Relaxed surfaces of GeS2 (Ibam)

Miller indices refer to the conventional cell with roughly a = 5.6 Å, b = 9.2 Å, c = 5.8 Å. A slab's termination, or an adsorbate's site, needn't be the most stable one. Unless it was free, the lattice is the bulk crystal's, which may come from another functional.

A (110) slab (6 Ge and 12 S atoms), relaxed in r2SCAN+rVV10:
18
Lattice="5.8593 0 0 -2.9296 5.3205 0 0 0 27.1372" pbc="T T F"
S 0 1.903 6.898
S 2.93 3.725 8.252
Ge 1.46 2.078 8.563
Ge 4.399 2.078 8.563
S 2.93 0.424 8.83
S 0 2.242 10.24
S 2.93 3.648 11.906
S 2.93 0.19 13.178
Ge -1.465 3.877 13.569
Ge 1.465 3.877 13.569
S 0 2.243 13.959
S 2.93 4.106 15.231
S 2.93 0.192 16.897
S 0 2.009 18.307
Ge 1.469 0.355 18.574
Ge 4.39 0.355 18.574
S 2.93 4.029 18.885
S 2.93 0.531 20.239
